Relaxed structures from a DFT study of H2O adsorbed on hydroxylated monoclinic ZrO2(-111), with 2.3 terminal OH, 2.3 bridging OH and 2.3 H2O per nm²

They can include metastable forms and reference structures, such as a clean host or a free molecule. Learned potentials proposed many of the starting structures, and made any amorphous part.

A slab (H26O85Zr36), relaxed in r2SCAN+rVV10 with the first 54 atoms held:
147
Lattice="11.9703 0 0 -4.9808 11.1149 0 0 0 28" pbc="T T F"
H 5.86 0.413 5.001
H 0.212 4.119 5
H 6.529 7.819 5
H 2.756 1.686 5.136
H 9.077 5.382 5.142
H 3.428 9.094 5.138
O 3.111 2.58 5.241
H 2.304 3.185 5.204
O -2.541 6.278 5.242
H 8.622 6.88 5.203
O 3.781 9.988 5.242
H 2.974 10.592 5.203
O 6.649 0.411 5.551
O 0.999 4.117 5.552
O 7.317 7.815 5.551
H 7.423 2.475 5.791
H 1.771 6.178 5.792
H -3.879 9.885 5.791
O 7.936 3.178 6.227
O 2.284 6.881 6.227
O -3.366 10.587 6.227
O 10.723 0.509 6.805
O 5.073 4.215 6.805
O -0.578 7.92 6.805
O 4.259 0.51 6.94
O -1.391 4.214 6.941
O 4.928 7.92 6.941
Zr 3.949 6.026 7.35
Zr -1.702 9.731 7.35
Zr 9.599 2.321 7.351
Zr 3.822 2.596 7.441
Zr -1.828 6.301 7.441
Zr 4.492 10.006 7.441
O 8.315 0.715 7.514
O 2.665 4.42 7.515
O -2.986 8.125 7.513
Zr 6.312 0.16 7.612
O 1.773 2 7.566
Zr 0.662 3.865 7.612
O 8.094 5.705 7.568
Zr 6.982 7.569 7.612
O 2.442 9.41 7.565
Zr 0.514 0.441 7.912
Zr 6.833 4.146 7.912
Zr 1.183 7.851 7.912
O 5.869 2.146 8.228
O 0.219 5.851 8.228
O 6.539 9.556 8.228
O -0.573 2.288 8.497
O 5.747 5.994 8.497
O 0.096 9.698 8.497
O 8.567 3.174 8.825
O 2.917 6.88 8.825
O -2.733 10.584 8.825
O 3.769 2.899 9.491
O -1.869 6.608 9.497
O 4.442 10.304 9.487
O 6.673 0.2 9.872
O 1.028 3.912 9.883
O 7.346 7.607 9.885
O 0.218 0.332 10.046
O 6.538 4.045 10.05
O 0.891 7.74 10.051
Zr 5.516 2.043 10.393
Zr -0.132 5.749 10.4
Zr 6.19 9.451 10.397
O 4.245 0.454 10.643
O -1.402 4.161 10.63
Zr -0.259 2.347 10.656
Zr 6.06 6.055 10.693
O 4.918 7.865 10.653
Zr 0.413 9.754 10.655
O 9.743 1.738 10.849
Zr 8.587 3.564 10.841
Zr 2.947 7.264 10.848
Zr -2.712 10.959 10.842
O 4.08 5.441 10.85
O -1.559 9.134 10.854
Zr 8.47 0.156 11.061
Zr 2.818 3.852 11.078
Zr -2.832 7.552 11.083
O 1.784 1.852 11.434
O 8.114 5.569 11.439
O 2.459 9.271 11.435
O 7.307 2.009 11.595
O 1.665 5.711 11.637
O -3.991 9.403 11.61
O 4.552 2.987 11.976
O -1.084 6.653 12.009
O 5.231 10.399 11.973
O -0.231 2.753 12.688
O 6.073 6.399 12.722
O 0.425 10.129 12.68
O 8.928 3.616 12.992
O 3.293 7.345 13.034
O -2.381 11.019 12.995
O 8.113 0.072 13.2
O 2.431 3.733 13.24
O -3.174 7.46 13.24
Zr 1.51 1.74 13.566
Zr 7.821 5.458 13.578
Zr 2.171 9.185 13.568
O 0.237 0.185 13.849
Zr 2.053 5.749 13.845
Zr 7.667 2.032 13.853
O 6.574 3.876 13.911
O 0.916 7.604 13.861
Zr -3.63 9.432 13.867
O 5.665 1.456 13.952
Zr 4.514 3.294 14.013
Zr -1.118 7.012 14.046
O 6.332 8.879 14.015
Zr 5.184 10.745 14.005
O 0.083 5.165 14.143
Zr -1.272 3.585 14.165
Zr -0.603 10.993 14.158
Zr 5.047 7.309 14.265
O 9.716 1.699 14.543
O 4.069 5.305 14.453
O -1.573 9.086 14.543
O 3.249 1.682 14.701
O -2.368 5.394 14.682
O 3.918 9.202 14.667
O 0.348 2.59 15.296
O 6.782 6.371 15.254
O 1.065 10.132 15.274
H 1.579 10.852 15.687
H 7.264 7 15.808
O 7.321 1.718 15.913
H 0.889 3.153 15.857
O -3.93 9.332 15.94
O 1.967 6.1 16.013
O 5.22 3.309 16.232
O -0.406 7.185 16.239
O 5.908 10.808 16.213
H 11.219 0.603 16.269
H 6.017 2.698 16.27
H 5.581 4.202 16.337
H 0.491 6.728 16.274
H -0.197 8.129 16.292
H 6.736 10.23 16.258
H 3.364 6.836 16.36
O 4.27 7.279 16.435
H 8.116 1.71 16.455
H -3.138 9.339 16.483
H 2.188 5.339 16.56
H 4.073 8.211 16.606

A slab (H26O85Zr36), relaxed in r2SCAN+rVV10 with the first 54 atoms held:
147
Lattice="11.9703 0 0 -4.9808 11.1149 0 0 0 28" pbc="T T F"
H 5.86 0.413 5.001
H 0.212 4.119 5
H 6.529 7.819 5
H 2.756 1.686 5.136
H 9.077 5.382 5.142
H 3.428 9.094 5.138
O 3.111 2.58 5.241
H 2.304 3.185 5.204
O -2.541 6.278 5.242
H 8.622 6.88 5.203
O 3.781 9.988 5.242
H 2.974 10.592 5.203
O 6.649 0.411 5.551
O 0.999 4.117 5.552
O 7.317 7.815 5.551
H 7.423 2.475 5.791
H 1.771 6.178 5.792
H -3.879 9.885 5.791
O 7.936 3.178 6.227
O 2.284 6.881 6.227
O -3.366 10.587 6.227
O 10.723 0.509 6.805
O 5.073 4.215 6.805
O -0.578 7.92 6.805
O 4.259 0.51 6.94
O -1.391 4.214 6.941
O 4.928 7.92 6.941
Zr 3.949 6.026 7.35
Zr -1.702 9.731 7.35
Zr 9.599 2.321 7.351
Zr 3.822 2.596 7.441
Zr -1.828 6.301 7.441
Zr 4.492 10.006 7.441
O 8.315 0.715 7.514
O 2.665 4.42 7.515
O -2.986 8.125 7.513
Zr 6.312 0.16 7.612
O 1.773 2 7.566
Zr 0.662 3.865 7.612
O 8.094 5.705 7.568
Zr 6.982 7.569 7.612
O 2.442 9.41 7.565
Zr 0.514 0.441 7.912
Zr 6.833 4.146 7.912
Zr 1.183 7.851 7.912
O 5.869 2.146 8.228
O 0.219 5.851 8.228
O 6.539 9.556 8.228
O -0.573 2.288 8.497
O 5.747 5.994 8.497
O 0.096 9.698 8.497
O 8.567 3.174 8.825
O 2.917 6.88 8.825
O -2.733 10.584 8.825
O 3.768 2.893 9.493
O -1.877 6.596 9.493
O 4.439 10.294 9.492
O 6.671 0.197 9.875
O 1.024 3.902 9.881
O 7.342 7.61 9.883
O 0.222 0.332 10.047
O 6.538 4.041 10.049
O 0.89 7.742 10.047
Zr 5.515 2.045 10.398
Zr -0.131 5.747 10.4
Zr 6.187 9.449 10.397
O 4.247 0.457 10.657
Zr -0.257 2.343 10.659
O -1.397 4.161 10.664
Zr 6.061 6.051 10.686
O 4.92 7.867 10.671
Zr 0.41 9.752 10.655
O 9.735 1.734 10.826
Zr 8.588 3.556 10.841
O 4.084 5.439 10.841
Zr 2.943 7.259 10.85
O -1.568 9.143 10.836
Zr -2.712 10.965 10.844
Zr 8.467 0.155 11.065
Zr 2.819 3.852 11.078
Zr -2.83 7.555 11.075
O 1.785 1.855 11.45
O 8.115 5.562 11.438
O 2.454 9.266 11.444
O 7.306 2.003 11.601
O 1.664 5.705 11.614
O -3.995 9.406 11.62
O 4.565 3.001 11.983
O -1.079 6.704 11.983
O 5.247 10.428 11.977
O -0.259 2.672 12.695
O 6.067 6.376 12.718
O 0.405 10.102 12.686
O 8.917 3.591 12.998
O 3.274 7.322 13.031
O -2.401 11.013 13.001
O 8.111 0.058 13.205
O 2.455 3.737 13.236
O -3.179 7.447 13.231
Zr 1.499 1.744 13.593
Zr 7.822 5.441 13.577
Zr 2.156 9.167 13.576
O 5.659 1.455 13.945
Zr 7.665 2.016 13.861
O 6.571 3.872 13.946
Zr 2.03 5.725 13.865
O 0.912 7.596 13.925
Zr -3.64 9.42 13.856
O 0.252 0.175 13.985
Zr 4.512 3.294 14.027
O 0.022 5.167 13.956
Zr -1.134 6.997 14.028
O 6.316 8.867 13.957
Zr 5.182 10.725 14.006
Zr -1.269 3.576 14.164
Zr 5.04 7.28 14.24
Zr -0.613 10.986 14.161
O 4.077 5.345 14.532
O 9.716 1.668 14.572
O -1.602 9.088 14.564
O 3.257 1.679 14.695
O -2.373 5.382 14.683
O 3.901 9.172 14.673
O 0.408 2.734 15.275
O 6.824 6.399 15.251
O 1.061 10.14 15.271
H 7.349 7.131 15.624
H 0.925 3.44 15.7
H 1.573 10.864 15.68
O 7.31 1.692 15.921
O 1.696 5.504 15.928
O -4.008 9.07 15.933
O 5.216 3.272 16.246
O -0.425 7.024 16.239
H 6.71 10.025 16.249
H 6.013 2.657 16.274
H 5.588 4.159 16.345
H 0.39 6.429 16.271
H -0.078 7.923 16.326
O 5.86 10.58 16.268
H 11.129 0.367 16.463
H 8.107 1.701 16.459
H 2.492 5.537 16.467
O 4.78 7.657 16.549
H 4.544 8.601 16.54
H -3.207 9.094 16.465
H 5.611 7.568 17.029

A slab (H26O85Zr36), relaxed in r2SCAN+rVV10 with the first 54 atoms held:
147
Lattice="11.9703 0 0 -4.9808 11.1149 0 0 0 28" pbc="T T F"
H 5.86 0.413 5.001
H 0.212 4.119 5
H 6.529 7.819 5
H 2.756 1.686 5.136
H 9.077 5.382 5.142
H 3.428 9.094 5.138
O 3.111 2.58 5.241
H 2.304 3.185 5.204
O -2.541 6.278 5.242
H 8.622 6.88 5.203
O 3.781 9.988 5.242
H 2.974 10.592 5.203
O 6.649 0.411 5.551
O 0.999 4.117 5.552
O 7.317 7.815 5.551
H 7.423 2.475 5.791
H 1.771 6.178 5.792
H -3.879 9.885 5.791
O 7.936 3.178 6.227
O 2.284 6.881 6.227
O -3.366 10.587 6.227
O 10.723 0.509 6.805
O 5.073 4.215 6.805
O -0.578 7.92 6.805
O 4.259 0.51 6.94
O -1.391 4.214 6.941
O 4.928 7.92 6.941
Zr 3.949 6.026 7.35
Zr -1.702 9.731 7.35
Zr 9.599 2.321 7.351
Zr 3.822 2.596 7.441
Zr -1.828 6.301 7.441
Zr 4.492 10.006 7.441
O 8.315 0.715 7.514
O 2.665 4.42 7.515
O -2.986 8.125 7.513
Zr 6.312 0.16 7.612
O 1.773 2 7.566
Zr 0.662 3.865 7.612
O 8.094 5.705 7.568
Zr 6.982 7.569 7.612
O 2.442 9.41 7.565
Zr 0.514 0.441 7.912
Zr 6.833 4.146 7.912
Zr 1.183 7.851 7.912
O 5.869 2.146 8.228
O 0.219 5.851 8.228
O 6.539 9.556 8.228
O -0.573 2.288 8.497
O 5.747 5.994 8.497
O 0.096 9.698 8.497
O 8.567 3.174 8.825
O 2.917 6.88 8.825
O -2.733 10.584 8.825
O 3.77 2.901 9.491
O -1.869 6.611 9.497
O 4.443 10.306 9.487
O 6.674 0.202 9.872
O 1.028 3.913 9.881
O 7.346 7.607 9.886
O 0.219 0.334 10.045
O 6.538 4.045 10.051
O 0.89 7.739 10.052
Zr 5.517 2.044 10.392
Zr -0.132 5.748 10.4
Zr 6.19 9.452 10.398
O 4.245 0.456 10.636
O -1.403 4.16 10.624
Zr -0.259 2.348 10.656
Zr 6.059 6.057 10.695
O 4.918 7.867 10.654
Zr 0.414 9.755 10.655
Zr 8.587 3.566 10.841
O 4.08 5.441 10.849
Zr 2.946 7.265 10.848
Zr -2.711 10.961 10.84
O 9.743 1.74 10.853
O -1.556 9.134 10.859
Zr 8.471 0.156 11.062
Zr 2.816 3.854 11.077
Zr -2.831 7.551 11.083
O 1.782 1.854 11.433
O 8.112 5.57 11.441
O 2.461 9.272 11.433
O 7.308 2.01 11.599
O 1.663 5.709 11.636
O -3.988 9.405 11.608
O 4.553 2.99 11.977
O -1.091 6.638 12.011
O 5.233 10.402 11.972
O -0.226 2.768 12.688
O 6.076 6.405 12.726
O 0.43 10.145 12.673
O 8.929 3.622 12.992
O 3.293 7.337 13.026
O -2.377 11.029 12.993
O 8.115 0.071 13.203
O 2.431 3.735 13.239
O -3.175 7.463 13.242
Zr 1.511 1.743 13.565
Zr 7.822 5.463 13.579
Zr 2.169 9.182 13.566
O 0.239 0.188 13.845
Zr 2.056 5.754 13.844
O 0.905 7.607 13.816
O 5.668 1.462 13.949
Zr 7.672 2.033 13.852
O 6.58 3.884 13.931
Zr -3.626 9.438 13.861
Zr 4.513 3.294 14.01
Zr -1.116 7.017 14.047
O 6.337 8.883 13.998
Zr 5.179 10.738 14.01
Zr -1.27 3.587 14.168
O 0.096 5.168 14.182
Zr -0.598 11 14.154
Zr 5.043 7.335 14.26
O 9.718 1.703 14.536
O 4.072 5.298 14.453
O -1.572 9.095 14.533
O 3.919 9.181 14.646
O 3.251 1.689 14.706
O -2.366 5.397 14.682
O 0.345 2.578 15.299
O 6.783 6.385 15.281
O 1.059 10.123 15.266
H 7.289 7.071 15.747
H 1.583 10.826 15.695
O 7.327 1.69 15.909
H 0.885 3.132 15.87
O -3.937 9.269 15.929
O 2.006 6.243 15.99
H 11.287 0.612 16.22
O 5.276 3.325 16.236
H 5.752 4.167 16.206
H 0.532 6.821 16.248
O -0.388 7.239 16.224
O 5.922 10.836 16.201
H 6.023 2.65 16.27
H -0.216 8.191 16.267
H 6.71 10.216 16.266
H 3.448 6.962 16.404
H 8.118 1.666 16.455
H 2.189 5.48 16.55
O 4.417 7.233 16.462
H -3.142 9.271 16.468
H 4.877 6.469 16.829

A slab (H26O85Zr36), relaxed in r2SCAN+rVV10 with the first 54 atoms held:
147
Lattice="11.9703 0 0 -4.9808 11.1149 0 0 0 28" pbc="T T F"
H 5.86 0.413 5.001
H 0.212 4.119 5
H 6.529 7.819 5
H 2.756 1.686 5.136
H 9.077 5.382 5.142
H 3.428 9.094 5.138
O 3.111 2.58 5.241
H 2.304 3.185 5.204
O -2.541 6.278 5.242
H 8.622 6.88 5.203
O 3.781 9.988 5.242
H 2.974 10.592 5.203
O 6.649 0.411 5.551
O 0.999 4.117 5.552
O 7.317 7.815 5.551
H 7.423 2.475 5.791
H 1.771 6.178 5.792
H -3.879 9.885 5.791
O 7.936 3.178 6.227
O 2.284 6.881 6.227
O -3.366 10.587 6.227
O 10.723 0.509 6.805
O 5.073 4.215 6.805
O -0.578 7.92 6.805
O 4.259 0.51 6.94
O -1.391 4.214 6.941
O 4.928 7.92 6.941
Zr 3.949 6.026 7.35
Zr -1.702 9.731 7.35
Zr 9.599 2.321 7.351
Zr 3.822 2.596 7.441
Zr -1.828 6.301 7.441
Zr 4.492 10.006 7.441
O 8.315 0.715 7.514
O 2.665 4.42 7.515
O -2.986 8.125 7.513
Zr 6.312 0.16 7.612
O 1.773 2 7.566
Zr 0.662 3.865 7.612
O 8.094 5.705 7.568
Zr 6.982 7.569 7.612
O 2.442 9.41 7.565
Zr 0.514 0.441 7.912
Zr 6.833 4.146 7.912
Zr 1.183 7.851 7.912
O 5.869 2.146 8.228
O 0.219 5.851 8.228
O 6.539 9.556 8.228
O -0.573 2.288 8.497
O 5.747 5.994 8.497
O 0.096 9.698 8.497
O 8.567 3.174 8.825
O 2.917 6.88 8.825
O -2.733 10.584 8.825
O 3.782 2.913 9.494
O -1.874 6.615 9.489
O 4.445 10.319 9.493
O 6.68 0.209 9.877
O 1.029 3.901 9.878
O 7.346 7.615 9.875
O 0.222 0.337 10.049
O 0.889 7.748 10.049
O 6.54 4.039 10.051
Zr 5.519 2.044 10.401
Zr -0.133 5.749 10.399
Zr 6.188 9.455 10.395
O 4.244 0.455 10.608
O -1.404 4.162 10.635
O 4.912 7.871 10.629
Zr -0.255 2.348 10.658
Zr 6.065 6.055 10.658
Zr 0.414 9.764 10.658
Zr 8.589 3.562 10.845
Zr 2.937 7.269 10.844
Zr -2.707 10.972 10.849
O 9.738 1.74 10.855
O 4.097 5.436 10.873
O -1.552 9.148 10.873
Zr 8.467 0.156 11.081
Zr 2.823 3.849 11.08
Zr -2.83 7.563 11.075
O 1.792 1.862 11.444
O 8.113 5.572 11.435
O 2.451 9.281 11.439
O 7.31 2.003 11.627
O 1.664 5.701 11.601
O -3.989 9.416 11.612
O 4.546 2.927 12.006
O -1.104 6.676 11.982
O 5.229 10.401 11.983
O -0.226 2.734 12.684
O 6.101 6.479 12.672
O 0.454 10.226 12.684
O 8.936 3.632 12.999
O 3.275 7.34 12.992
O -2.365 11.041 13.006
O 2.473 3.762 13.246
O -3.181 7.467 13.24
O 8.121 0.069 13.253
Zr 1.527 1.762 13.586
Zr 7.83 5.478 13.573
Zr 2.17 9.179 13.585
O 6.537 3.93 13.762
Zr 2.029 5.751 13.848
O 0.899 7.603 13.799
O 0.253 0.209 13.917
Zr 7.698 2.068 13.87
Zr -3.617 9.458 13.866
Zr 4.532 3.33 14.045
O 0.028 5.189 13.997
Zr -1.134 7.023 14.026
O 6.344 8.902 13.981
Zr 5.193 10.728 14.015
Zr 5.053 7.312 14.146
O 5.747 1.498 14.187
Zr -1.25 3.598 14.158
Zr -0.568 10.999 14.199
O 9.744 1.678 14.53
O 4.082 5.409 14.514
O -1.584 9.107 14.529
O 3.285 1.699 14.692
O -2.386 5.405 14.699
O 3.929 9.114 14.697
O 0.411 2.723 15.278
O 6.705 6.412 15.27
O 1.019 9.985 15.259
H 0.929 3.411 15.728
H 7.226 7.095 15.726
O 1.727 5.617 15.921
O -3.971 9.24 15.934
H 1.622 10.398 15.939
O 7.564 2.472 15.975
O 5.248 3.573 16.208
H 5.437 4.522 16.241
O -0.371 7.161 16.193
H -0.015 8.064 16.211
O 5.865 10.728 16.249
H 6.16 3.132 16.254
H 0.435 6.56 16.257
H 6.684 10.13 16.278
H 11.191 0.511 16.36
H 8.321 2.853 16.43
H 2.517 5.615 16.468
H -3.193 9.241 16.499
H 7.699 0.894 16.702
H 3.608 10.735 16.863
O 2.707 11.062 16.976
